Relaxed structures from a DFT study of an adlayer of CHC on Rh(211)

They can include metastable forms and reference structures, such as a clean host or a free molecule. Learned potentials proposed many of the starting structures, and made any amorphous part.

A slab (C20H10Rh72), relaxed in rev-vdW-DF2 with the first 36 atoms held:
102
Lattice="10.4379 0 0 -2.0876 10.227 0 0 0 27.5" pbc="T T F"
Rh 9.394 0.852 6
Rh 7.307 2.557 6
Rh 5.219 4.261 6
Rh 3.131 5.966 6
Rh 1.044 7.67 6
Rh -1.044 9.375 6
Rh 3.479 0 6.778
Rh 1.392 1.704 6.778
Rh -0.696 3.409 6.778
Rh 7.654 5.114 6.778
Rh 5.567 6.818 6.778
Rh 3.479 8.523 6.778
Rh 5.915 0.852 7.556
Rh 3.827 2.557 7.556
Rh 1.74 4.261 7.556
Rh -0.348 5.966 7.556
Rh 8.002 7.67 7.556
Rh 5.915 9.375 7.556
Rh 0 0 8.334
Rh 8.35 1.704 8.334
Rh 6.263 3.409 8.334
Rh 4.175 5.114 8.334
Rh 2.088 6.818 8.334
Rh 0 8.523 8.334
Rh 2.436 0.852 9.112
Rh 0.348 2.557 9.112
Rh 8.698 4.261 9.112
Rh 6.611 5.966 9.112
Rh 4.523 7.67 9.112
Rh 2.436 9.375 9.112
Rh 6.959 0 9.89
Rh 4.871 1.704 9.89
Rh 2.783 3.409 9.89
Rh 0.696 5.114 9.89
Rh -1.392 6.818 9.89
Rh 6.959 8.523 9.89
Rh 9.385 0.846 10.62
Rh 7.315 2.56 10.607
Rh 5.221 4.275 10.613
Rh 1.053 7.665 10.616
Rh -1.044 9.374 10.611
Rh 3.124 5.954 10.653
Rh 3.496 0.012 11.422
Rh 1.394 1.733 11.429
Rh -0.675 3.417 11.439
Rh 7.661 5.116 11.444
Rh 5.569 6.84 11.441
Rh 3.494 8.52 11.461
Rh 5.901 0.833 12.168
Rh 3.815 2.553 12.167
Rh -0.351 5.951 12.203
Rh 7.997 7.666 12.175
Rh 5.912 9.37 12.22
Rh 1.738 4.247 12.258
Rh 0.01 0.071 12.985
Rh 8.396 1.703 13.017
Rh 6.215 3.341 12.973
Rh 4.185 5.19 13.04
Rh 0 8.484 12.98
Rh 2.12 6.796 13.071
Rh 2.409 0.825 13.816
Rh 8.634 4.24 13.857
Rh 6.633 5.932 13.901
Rh 2.41 9.34 13.863
C 7.407 2.729 14.448
C 5.433 4.414 14.438
C -0.879 9.546 14.409
C 1.175 7.857 14.498
C 9.523 1.008 14.567
Rh 7.012 0.131 14.683
Rh 0.391 2.453 14.693
Rh 3.023 3.489 14.731
C 3.277 6.106 14.653
Rh 7.052 8.614 14.651
Rh 0.766 5.238 14.816
Rh 9.018 6.903 14.888
Rh 4.454 7.636 14.857
Rh 4.851 1.653 15.088
C 8.861 0.192 15.525
C 2.053 1.783 15.512
C 6.868 2.015 15.543
C 4.904 3.716 15.54
C 9.603 4.083 15.47
C -1.5 8.848 15.475
C 2.63 5.286 15.614
C 6.201 7.094 15.628
C 0.545 7.15 15.555
C 3.121 9.909 15.616
C 7.284 6.287 15.913
C 4.02 9.07 16.233
C 3.139 2.044 16.305
C 0.105 3.747 16.331
H -1.398 9.151 16.528
H 9 0.333 16.607
H 7.197 2.161 16.582
H 5.023 4.03 16.585
H 0.739 7.389 16.612
H 2.775 5.421 16.695
H 7.385 5.507 16.678
H 4.411 9.091 17.255
H 3.218 2.296 17.366
H 0.377 3.665 17.377

A slab (C20H10Rh72), relaxed in rev-vdW-DF2 with the first 36 atoms held:
102
Lattice="10.4379 0 0 -2.0876 10.227 0 0 0 27.5" pbc="T T F"
Rh 9.394 0.852 6
Rh 7.307 2.557 6
Rh 5.219 4.261 6
Rh 3.131 5.966 6
Rh 1.044 7.67 6
Rh -1.044 9.375 6
Rh 3.479 0 6.778
Rh 1.392 1.704 6.778
Rh -0.696 3.409 6.778
Rh 7.654 5.114 6.778
Rh 5.567 6.818 6.778
Rh 3.479 8.523 6.778
Rh 5.915 0.852 7.556
Rh 3.827 2.557 7.556
Rh 1.74 4.261 7.556
Rh -0.348 5.966 7.556
Rh 8.002 7.67 7.556
Rh 5.915 9.375 7.556
Rh 0 0 8.334
Rh 8.35 1.704 8.334
Rh 6.263 3.409 8.334
Rh 4.175 5.114 8.334
Rh 2.088 6.818 8.334
Rh 0 8.523 8.334
Rh 2.436 0.852 9.112
Rh 0.348 2.557 9.112
Rh 8.698 4.261 9.112
Rh 6.611 5.966 9.112
Rh 4.523 7.67 9.112
Rh 2.436 9.375 9.112
Rh 6.959 0 9.89
Rh 4.871 1.704 9.89
Rh 2.783 3.409 9.89
Rh 0.696 5.114 9.89
Rh -1.392 6.818 9.89
Rh 6.959 8.523 9.89
Rh 9.381 0.842 10.635
Rh 7.319 2.563 10.606
Rh 5.22 4.269 10.615
Rh 3.121 5.953 10.636
Rh 1.052 7.674 10.609
Rh -1.048 9.378 10.614
Rh 3.481 0.019 11.418
Rh -0.671 3.42 11.448
Rh 7.648 5.126 11.439
Rh 5.562 6.84 11.434
Rh 3.494 8.533 11.447
Rh 1.379 1.727 11.451
Rh 5.912 0.838 12.161
Rh 3.82 2.546 12.176
Rh 1.742 4.257 12.246
Rh -0.35 5.96 12.169
Rh 7.989 7.656 12.178
Rh 5.9 9.359 12.246
Rh 10.409 0.013 13.024
Rh 8.4 1.699 13.014
Rh 6.235 3.327 12.989
Rh 4.198 5.173 13.018
Rh 2.141 6.833 13.018
Rh -0.025 8.469 12.992
Rh 2.351 0.86 13.832
Rh 8.709 4.213 13.839
Rh 2.379 9.403 13.826
Rh 6.669 5.899 13.918
C 5.434 4.417 14.43
C -0.849 9.526 14.443
C 7.454 2.762 14.479
C 1.207 7.895 14.473
C 9.533 1.023 14.593
Rh 0.322 2.515 14.647
C 3.279 6.113 14.594
Rh 4.409 7.696 14.601
Rh 7.041 0.172 14.698
Rh 3.014 3.491 14.728
Rh 0.807 5.27 14.702
Rh 7.155 8.591 14.799
Rh 4.852 1.671 15.098
Rh -1.373 6.756 15.083
C 1.972 1.847 15.53
C 4.89 3.731 15.533
C 6.01 7.113 15.495
C 0.646 7.158 15.541
C -1.402 8.818 15.532
C 8.889 0.205 15.562
C 6.886 2.053 15.564
C 9.467 4.723 15.579
C 2.645 5.3 15.568
C 3.123 9.926 15.578
C 7.095 6.419 15.954
C 4.023 9.036 16.117
C -0.056 3.879 16.155
C 3.092 2.057 16.292
H 9.021 0.377 16.641
H 7.187 2.213 16.609
H 5.011 4.048 16.578
H 2.766 5.465 16.649
H 0.932 7.325 16.59
H -1.247 9.133 16.575
H 7.165 5.789 16.846
H 4.405 8.941 17.137
H 0.332 3.823 17.175
H 3.199 2.283 17.357

A slab (C20H10Rh72), relaxed in rev-vdW-DF2 with the first 36 atoms held:
102
Lattice="10.4379 0 0 -2.0876 10.227 0 0 0 27.5" pbc="T T F"
Rh 9.394 0.852 6
Rh 7.307 2.557 6
Rh 5.219 4.261 6
Rh 3.131 5.966 6
Rh 1.044 7.67 6
Rh -1.044 9.375 6
Rh 3.479 0 6.778
Rh 1.392 1.704 6.778
Rh -0.696 3.409 6.778
Rh 7.654 5.114 6.778
Rh 5.567 6.818 6.778
Rh 3.479 8.523 6.778
Rh 5.915 0.852 7.556
Rh 3.827 2.557 7.556
Rh 1.74 4.261 7.556
Rh -0.348 5.966 7.556
Rh 8.002 7.67 7.556
Rh 5.915 9.375 7.556
Rh 0 0 8.334
Rh 8.35 1.704 8.334
Rh 6.263 3.409 8.334
Rh 4.175 5.114 8.334
Rh 2.088 6.818 8.334
Rh 0 8.523 8.334
Rh 2.436 0.852 9.112
Rh 0.348 2.557 9.112
Rh 8.698 4.261 9.112
Rh 6.611 5.966 9.112
Rh 4.523 7.67 9.112
Rh 2.436 9.375 9.112
Rh 6.959 0 9.89
Rh 4.871 1.704 9.89
Rh 2.783 3.409 9.89
Rh 0.696 5.114 9.89
Rh -1.392 6.818 9.89
Rh 6.959 8.523 9.89
Rh 9.4 0.851 10.607
Rh 7.313 2.556 10.612
Rh 5.23 4.263 10.607
Rh 3.137 5.965 10.607
Rh 1.05 7.669 10.612
Rh -1.032 9.377 10.607
Rh -0.681 3.427 11.424
Rh 3.494 8.541 11.424
Rh 3.494 0.006 11.461
Rh 1.389 1.712 11.458
Rh 7.669 5.119 11.461
Rh 5.565 6.826 11.458
Rh 5.911 0.846 12.211
Rh 3.816 2.548 12.193
Rh 1.749 4.258 12.192
Rh -0.351 5.96 12.211
Rh 7.991 7.661 12.193
Rh 5.924 9.371 12.192
Rh 8.362 1.692 12.993
Rh 6.249 3.375 12.986
Rh 4.188 5.092 12.999
Rh 2.1 6.806 12.993
Rh -0.014 8.489 12.986
Rh -2.075 10.206 12.999
Rh 8.65 4.266 13.911
Rh 2.387 9.379 13.912
Rh 2.477 0.864 13.974
Rh 0.424 2.556 13.979
Rh 6.652 5.977 13.974
Rh 4.599 7.669 13.979
C 9.619 1.07 14.451
C 7.462 2.737 14.464
C 5.455 4.499 14.458
C 3.356 6.183 14.451
C 1.199 7.85 14.464
C -0.808 9.613 14.458
Rh 7.139 0.103 14.786
Rh 2.919 3.493 14.805
Rh 0.877 5.216 14.786
Rh 7.094 8.607 14.805
Rh 5.005 1.831 14.87
Rh -1.257 6.944 14.87
C -0.588 3.882 15.346
C 3.587 8.996 15.346
C 9.052 0.306 15.497
C 4.836 3.762 15.488
C 2.789 5.419 15.497
C -1.427 8.875 15.488
C 6.926 2.011 15.552
C 0.663 7.124 15.552
C 3.132 1.256 15.757
C 7.307 6.368 15.757
C 0.5 3.429 15.97
C 4.675 8.543 15.97
H 9.252 0.508 16.561
H 7.171 2.233 16.6
H 4.972 4.007 16.552
H 2.99 5.62 16.561
H 0.908 7.347 16.6
H -1.291 9.12 16.552
C 3.91 1.293 16.764
C 8.085 6.405 16.764
H 0.83 3.048 16.932
H 5.005 8.162 16.932
H 4.192 1.24 17.803
H 8.369 6.352 17.802

A slab (C24H12Rh72), relaxed in rev-vdW-DF2 with the first 36 atoms held:
108
Lattice="10.4379 0 0 -2.0876 10.227 0 0 0 27.5" pbc="T T F"
Rh 9.394 0.852 6
Rh 7.307 2.557 6
Rh 5.219 4.261 6
Rh 3.131 5.966 6
Rh 1.044 7.67 6
Rh -1.044 9.375 6
Rh 3.479 0 6.778
Rh 1.392 1.704 6.778
Rh -0.696 3.409 6.778
Rh 7.654 5.114 6.778
Rh 5.567 6.818 6.778
Rh 3.479 8.523 6.778
Rh 5.915 0.852 7.556
Rh 3.827 2.557 7.556
Rh 1.74 4.261 7.556
Rh -0.348 5.966 7.556
Rh 8.002 7.67 7.556
Rh 5.915 9.375 7.556
Rh 0 0 8.334
Rh 8.35 1.704 8.334
Rh 6.263 3.409 8.334
Rh 4.175 5.114 8.334
Rh 2.088 6.818 8.334
Rh 0 8.523 8.334
Rh 2.436 0.852 9.112
Rh 0.348 2.557 9.112
Rh 8.698 4.261 9.112
Rh 6.611 5.966 9.112
Rh 4.523 7.67 9.112
Rh 2.436 9.375 9.112
Rh 6.959 0 9.89
Rh 4.871 1.704 9.89
Rh 2.783 3.409 9.89
Rh 0.696 5.114 9.89
Rh -1.392 6.818 9.89
Rh 6.959 8.523 9.89
Rh 9.387 0.834 10.636
Rh 7.325 2.559 10.597
Rh 5.226 4.274 10.604
Rh 3.121 5.952 10.63
Rh 1.046 7.673 10.616
Rh -1.041 9.383 10.622
Rh 3.486 0.017 11.417
Rh -0.669 3.421 11.429
Rh 7.659 5.117 11.437
Rh 5.575 6.852 11.424
Rh 3.496 8.529 11.441
Rh 1.373 1.713 11.461
Rh 5.921 0.837 12.168
Rh 3.811 2.555 12.176
Rh -0.353 5.946 12.188
Rh 7.985 7.655 12.191
Rh 1.751 4.258 12.251
Rh 5.903 9.36 12.258
Rh 6.223 3.33 12.949
Rh 8.41 1.711 12.992
Rh 4.223 5.191 13.001
Rh 2.121 6.809 13.015
Rh -0.069 8.432 13.022
Rh 8.286 10.154 13.104
Rh 2.372 0.78 13.782
Rh 2.4 9.383 13.795
Rh 8.667 4.262 13.856
Rh 6.708 5.925 13.884
C 7.42 2.774 14.434
C 5.484 4.438 14.417
Rh 4.544 7.767 14.357
C 1.215 7.899 14.45
C 9.57 1.091 14.546
Rh 0.47 2.537 14.467
C 3.346 6.194 14.546
C -0.868 9.497 14.507
Rh 7.088 0.223 14.738
Rh 3.069 3.569 14.743
Rh 0.844 5.283 14.808
Rh 4.835 1.667 15.087
C 2.087 1.852 15.404
C -0.77 4.154 15.446
Rh -1.28 6.885 15.376
C 6.084 7.207 15.362
C 6.841 2.11 15.542
C 4.951 3.747 15.523
C 3.146 9.925 15.542
C 2.746 5.407 15.561
C 0.765 7.191 15.581
Rh 7.227 8.882 15.568
C 8.909 0.583 15.685
C -1.218 8.927 15.765
C 7.046 6.398 15.881
C 4.052 9.008 16.011
C 0.21 3.7 16.207
C 3.117 2.086 16.274
H 7.114 2.317 16.585
H 5.103 4.042 16.57
H 2.905 5.587 16.634
H 1.16 7.373 16.589
H 8.918 1.087 16.657
H -0.759 9.225 16.716
H 7.042 5.809 16.801
H 4.421 8.783 17.016
H 0.524 3.543 17.232
C -1.103 6.505 17.281
H 3.16 2.265 17.351
C 6.947 8.921 17.5
C -0.938 6.267 18.467
C 6.704 9.029 18.693
H -0.845 6.083 19.517
H 6.534 9.068 19.749

A slab (C24H12Rh72), relaxed in rev-vdW-DF2 with the first 36 atoms held:
108
Lattice="10.4379 0 0 -2.0876 10.227 0 0 0 27.5" pbc="T T F"
Rh 9.394 0.852 6
Rh 7.307 2.557 6
Rh 5.219 4.261 6
Rh 3.131 5.966 6
Rh 1.044 7.67 6
Rh -1.044 9.375 6
Rh 3.479 0 6.778
Rh 1.392 1.704 6.778
Rh -0.696 3.409 6.778
Rh 7.654 5.114 6.778
Rh 5.567 6.818 6.778
Rh 3.479 8.523 6.778
Rh 5.915 0.852 7.556
Rh 3.827 2.557 7.556
Rh 1.74 4.261 7.556
Rh -0.348 5.966 7.556
Rh 8.002 7.67 7.556
Rh 5.915 9.375 7.556
Rh 0 0 8.334
Rh 8.35 1.704 8.334
Rh 6.263 3.409 8.334
Rh 4.175 5.114 8.334
Rh 2.088 6.818 8.334
Rh 0 8.523 8.334
Rh 2.436 0.852 9.112
Rh 0.348 2.557 9.112
Rh 8.698 4.261 9.112
Rh 6.611 5.966 9.112
Rh 4.523 7.67 9.112
Rh 2.436 9.375 9.112
Rh 6.959 0 9.89
Rh 4.871 1.704 9.89
Rh 2.783 3.409 9.89
Rh 0.696 5.114 9.89
Rh -1.392 6.818 9.89
Rh 6.959 8.523 9.89
Rh 9.397 0.839 10.623
Rh 7.318 2.556 10.601
Rh 5.224 4.271 10.612
Rh 3.132 5.972 10.61
Rh 1.049 7.678 10.615
Rh -1.036 9.39 10.612
Rh -0.674 3.422 11.418
Rh 7.663 5.121 11.436
Rh 5.572 6.843 11.429
Rh 3.498 8.53 11.423
Rh 3.484 -0.001 11.465
Rh 1.379 1.716 11.479
Rh 5.925 0.824 12.195
Rh 3.81 2.537 12.191
Rh 1.766 4.28 12.204
Rh -0.351 5.963 12.186
Rh 7.988 7.669 12.187
Rh 5.913 9.366 12.22
Rh 8.386 1.698 12.992
Rh 6.218 3.315 12.963
Rh 4.182 5.133 13.003
Rh 2.119 6.837 13.002
Rh -0.073 8.468 13.011
Rh 8.318 10.169 13.072
Rh 8.682 4.295 13.863
Rh 6.732 5.923 13.857
Rh 2.359 9.458 13.92
Rh 2.376 0.826 13.966
Rh 0.459 2.633 13.995
Rh 4.59 7.748 14.158
C 7.465 2.834 14.431
C 5.483 4.487 14.384
C 1.199 7.907 14.425
C 9.67 1.147 14.476
C 3.35 6.203 14.504
C -0.866 9.521 14.524
Rh 0.877 5.26 14.792
Rh 7.188 0.318 14.885
Rh 3.011 3.55 14.888
Rh 4.947 1.752 15.114
C 6.08 7.268 15.24
C -0.635 3.98 15.346
Rh -1.289 6.904 15.334
C 3.835 9.089 15.318
C 4.939 3.821 15.496
C 0.752 7.179 15.547
C 6.932 2.194 15.572
C 2.775 5.464 15.563
Rh 7.235 8.925 15.611
C 9.087 0.674 15.67
C 2.771 1.552 15.668
C -1.212 8.924 15.774
C 7.031 6.511 15.85
C 2.937 9.932 15.908
C 0.415 3.495 15.987
H 5.153 4.126 16.529
H 9.139 1.223 16.617
H 7.215 2.467 16.599
H 2.922 5.709 16.624
H 1.145 7.353 16.557
C 3.304 2.213 16.657
H -0.736 9.204 16.722
H 6.978 5.979 16.803
H 2.389 9.83 16.85
H 0.748 3.149 16.959
C -1.102 6.414 17.21
C 6.944 9.006 17.529
H 3.413 2.389 17.72
C -0.955 6.108 18.383
C 6.74 9.139 18.727
H -0.865 5.858 19.42
H 6.57 9.191 19.782

A slab (C24H12Rh72), relaxed in rev-vdW-DF2 with the first 36 atoms held:
108
Lattice="10.4379 0 0 -2.0876 10.227 0 0 0 27.5" pbc="T T F"
Rh 9.394 0.852 6
Rh 7.307 2.557 6
Rh 5.219 4.261 6
Rh 3.131 5.966 6
Rh 1.044 7.67 6
Rh -1.044 9.375 6
Rh 3.479 0 6.778
Rh 1.392 1.704 6.778
Rh -0.696 3.409 6.778
Rh 7.654 5.114 6.778
Rh 5.567 6.818 6.778
Rh 3.479 8.523 6.778
Rh 5.915 0.852 7.556
Rh 3.827 2.557 7.556
Rh 1.74 4.261 7.556
Rh -0.348 5.966 7.556
Rh 8.002 7.67 7.556
Rh 5.915 9.375 7.556
Rh 0 0 8.334
Rh 8.35 1.704 8.334
Rh 6.263 3.409 8.334
Rh 4.175 5.114 8.334
Rh 2.088 6.818 8.334
Rh 0 8.523 8.334
Rh 2.436 0.852 9.112
Rh 0.348 2.557 9.112
Rh 8.698 4.261 9.112
Rh 6.611 5.966 9.112
Rh 4.523 7.67 9.112
Rh 2.436 9.375 9.112
Rh 6.959 0 9.89
Rh 4.871 1.704 9.89
Rh 2.783 3.409 9.89
Rh 0.696 5.114 9.89
Rh -1.392 6.818 9.89
Rh 6.959 8.523 9.89
Rh 9.401 0.839 10.628
Rh 7.322 2.554 10.602
Rh 5.232 4.266 10.599
Rh 3.136 5.972 10.601
Rh 1.044 7.676 10.615
Rh -1.041 9.387 10.619
Rh -0.677 3.42 11.421
Rh 7.67 5.12 11.449
Rh 5.574 6.835 11.426
Rh 3.498 8.539 11.436
Rh 3.488 0.002 11.457
Rh 1.383 1.708 11.467
Rh 5.92 0.835 12.213
Rh 3.807 2.543 12.192
Rh 1.748 4.276 12.187
Rh -0.362 5.963 12.197
Rh 7.998 7.67 12.19
Rh 5.926 9.363 12.204
Rh 6.247 3.349 12.943
Rh 8.358 1.673 12.994
Rh 4.174 5.103 12.988
Rh 2.096 6.83 12.982
Rh -0.05 8.48 13.03
Rh 8.327 10.159 13.101
Rh 2.439 0.826 13.944
Rh 0.437 2.549 13.937
Rh 8.682 4.254 13.92
Rh 6.737 5.918 13.875
Rh 2.442 9.385 13.901
Rh 4.575 7.714 14.051
C 7.451 2.777 14.445
C 5.463 4.495 14.39
C 3.352 6.191 14.444
C 1.208 7.9 14.447
C 9.606 1.111 14.491
C -0.832 9.551 14.548
Rh 4.96 1.871 14.821
Rh 2.874 3.51 14.817
Rh 0.856 5.253 14.764
Rh 7.146 0.229 14.895
C 6.096 7.347 15.166
C -0.544 3.88 15.331
Rh -1.311 6.914 15.31
C 4.814 3.808 15.438
C 3.722 8.916 15.42
C 2.767 5.436 15.484
C 0.736 7.156 15.548
C 6.856 2.131 15.552
C 9.04 0.685 15.708
C 3.098 1.267 15.706
Rh 7.266 8.959 15.66
C 7.007 6.584 15.841
C -1.176 8.935 15.788
C 0.562 3.424 15.926
H 4.959 4.064 16.498
H 2.941 5.65 16.55
C 4.09 9.541 16.506
H 9.082 1.258 16.64
H 7.025 2.42 16.597
H 1.119 7.308 16.566
C 3.829 1.375 16.742
H -0.676 9.181 16.733
H 6.91 6.074 16.802
H 0.877 3.063 16.903
C -1.128 6.353 17.168
C 7.037 9.02 17.591
H 4.061 9.656 17.581
H 4.066 1.447 17.79
C -0.985 6.002 18.328
C 6.874 9.129 18.798
H -0.893 5.709 19.354
H 6.761 9.158 19.862

A slab (C24H12Rh72), relaxed in rev-vdW-DF2 with the first 36 atoms held:
108
Lattice="10.4379 0 0 -2.0876 10.227 0 0 0 27.5" pbc="T T F"
Rh 9.394 0.852 6
Rh 7.307 2.557 6
Rh 5.219 4.261 6
Rh 3.131 5.966 6
Rh 1.044 7.67 6
Rh -1.044 9.375 6
Rh 3.479 0 6.778
Rh 1.392 1.704 6.778
Rh -0.696 3.409 6.778
Rh 7.654 5.114 6.778
Rh 5.567 6.818 6.778
Rh 3.479 8.523 6.778
Rh 5.915 0.852 7.556
Rh 3.827 2.557 7.556
Rh 1.74 4.261 7.556
Rh -0.348 5.966 7.556
Rh 8.002 7.67 7.556
Rh 5.915 9.375 7.556
Rh 0 0 8.334
Rh 8.35 1.704 8.334
Rh 6.263 3.409 8.334
Rh 4.175 5.114 8.334
Rh 2.088 6.818 8.334
Rh 0 8.523 8.334
Rh 2.436 0.852 9.112
Rh 0.348 2.557 9.112
Rh 8.698 4.261 9.112
Rh 6.611 5.966 9.112
Rh 4.523 7.67 9.112
Rh 2.436 9.375 9.112
Rh 6.959 0 9.89
Rh 4.871 1.704 9.89
Rh 2.783 3.409 9.89
Rh 0.696 5.114 9.89
Rh -1.392 6.818 9.89
Rh 6.959 8.523 9.89
Rh 9.401 0.839 10.628
Rh 7.322 2.554 10.602
Rh 5.232 4.266 10.599
Rh 3.136 5.972 10.601
Rh 1.045 7.676 10.615
Rh -1.041 9.387 10.618
Rh -0.677 3.42 11.42
Rh 7.67 5.12 11.45
Rh 5.574 6.835 11.427
Rh 3.498 8.539 11.436
Rh 3.488 0.002 11.457
Rh 1.383 1.708 11.467
Rh 5.92 0.836 12.213
Rh 3.808 2.542 12.192
Rh 1.749 4.276 12.186
Rh -0.362 5.963 12.197
Rh 7.999 7.67 12.19
Rh 5.925 9.364 12.204
Rh 6.248 3.35 12.943
Rh 8.358 1.673 12.994
Rh 4.174 5.103 12.989
Rh 2.097 6.831 12.982
Rh -0.05 8.48 13.03
Rh 8.327 10.159 13.099
Rh 2.44 0.826 13.944
Rh 0.438 2.548 13.935
Rh 8.684 4.254 13.922
Rh 6.738 5.917 13.875
Rh 2.443 9.386 13.902
Rh 4.576 7.714 14.051
C 7.452 2.777 14.446
C 5.463 4.496 14.39
C 3.353 6.191 14.444
C 1.209 7.901 14.447
C 9.607 1.111 14.49
C -0.831 9.552 14.547
Rh 4.96 1.871 14.821
Rh 2.871 3.51 14.82
Rh 0.856 5.255 14.763
Rh 7.146 0.23 14.896
C 6.097 7.348 15.167
C -0.538 3.878 15.33
Rh -1.31 6.915 15.311
C 4.814 3.808 15.438
C 3.723 8.916 15.419
C 2.767 5.437 15.485
C 0.737 7.157 15.548
C 6.856 2.131 15.552
C 9.041 0.686 15.708
C 3.097 1.27 15.706
Rh 7.266 8.959 15.661
C 7.008 6.584 15.842
C -1.175 8.936 15.787
C 0.57 3.421 15.922
H 4.958 4.065 16.498
C 4.092 9.542 16.505
H 9.084 1.259 16.64
H 7.025 2.42 16.598
H 2.941 5.652 16.55
H 1.12 7.309 16.566
C 3.827 1.378 16.742
H -0.674 9.183 16.732
H 6.91 6.075 16.803
H 0.881 3.059 16.899
C -1.126 6.353 17.168
C 7.043 9.02 17.592
H 4.056 9.659 17.581
H 4.066 1.453 17.79
C -0.978 6.001 18.328
C 6.888 9.129 18.8
H -0.883 5.704 19.351
H 6.778 9.156 19.864
